Relaxed crystal structures

BaCuO2 (Cmcm), relaxed in r2SCAN:
{"group": "Cmcm", "cell": {"a": 3.963, "b": 16.542, "c": 4.019}, "sites": [["Ba", "4c", 0, 0.1644, 0.25], ["Cu", "4c", 0, 0.4391, 0.25], ["O", "4c", 0, 0.3249, 0.25], ["O", "4c", 0, 0.5525, 0.25]]}

Ba2CuO3 (Immm), relaxed in r2SCAN:
{"group": "Immm", "cell": {"a": 3.802, "b": 4.104, "c": 13.091}, "sites": [["Ba", "4i", 0, 0, 0.3544], ["Cu", "2a", 0, 0, 0], ["O", "2d", 0.5, 0, 0.5], ["O", "4i", 0, 0, 0.1469]]}

TaO2 (P42/mnm), relaxed in r2SCAN:
{"group": "P4_2/mnm", "cell": {"a": 4.964, "c": 2.852}, "sites": [["Ta", "2a", 0, 0, 0], ["O", "4f", 0.285, 0.285, 0]]}

BaCe2O4 (Pnma), relaxed in r2SCAN:
{"group": "Pnma", "cell": {"a": 10.647, "b": 3.639, "c": 12.549}, "sites": [["Ba", "4c", 0.2492, 0.25, 0.1476], ["Ce", "4c", 0.0767, 0.25, 0.888], ["Ce", "4c", 0.0798, 0.25, 0.3876], ["O", "4c", 0.07, 0.25, 0.5765], ["O", "4c", 0.2872, 0.25, 0.8254], ["O", "4c", 0.3772, 0.25, 0.5174], ["O", "4c", 0.486, 0.25, 0.2835]]}

Ba2Ce2O5 (Pbam), relaxed in r2SCAN:
{"group": "Pbam", "cell": {"a": 6.237, "b": 12.813, "c": 4.412}, "sites": [["Ba", "4g", 0.2499, 0.1032, 0], ["Ce", "4h", 0.2481, 0.361, 0.5], ["O", "2b", 0, 0, 0.5], ["O", "4g", 0.1847, 0.4011, 0], ["O", "4h", 0.0981, 0.7041, 0.5]]}

Ba2La2O5 (Pbam), relaxed in r2SCAN:
{"group": "Pbam", "cell": {"a": 6.216, "b": 13.141, "c": 4.463}, "sites": [["Ba", "4g", 0.2432, 0.0976, 0], ["La", "4h", 0.2479, 0.3569, 0.5], ["O", "2b", 0, 0, 0.5], ["O", "4g", 0.1746, 0.4054, 0], ["O", "4h", 0.1206, 0.6931, 0.5]]}

Ba4Ce2O7 (Cmce), relaxed in r2SCAN:
{"group": "Cmce", "cell": {"a": 13.838, "b": 6.18, "c": 12.855}, "sites": [["Ba", "16g", 0.1521, 0.2528, 0.1049], ["Ce", "8f", 0, 0.2482, 0.3635], ["O", "4a", 0, 0, 0], ["O", "8f", 0, 0.0894, 0.7099], ["O", "16g", 0.1604, 0.1911, 0.4011]]}
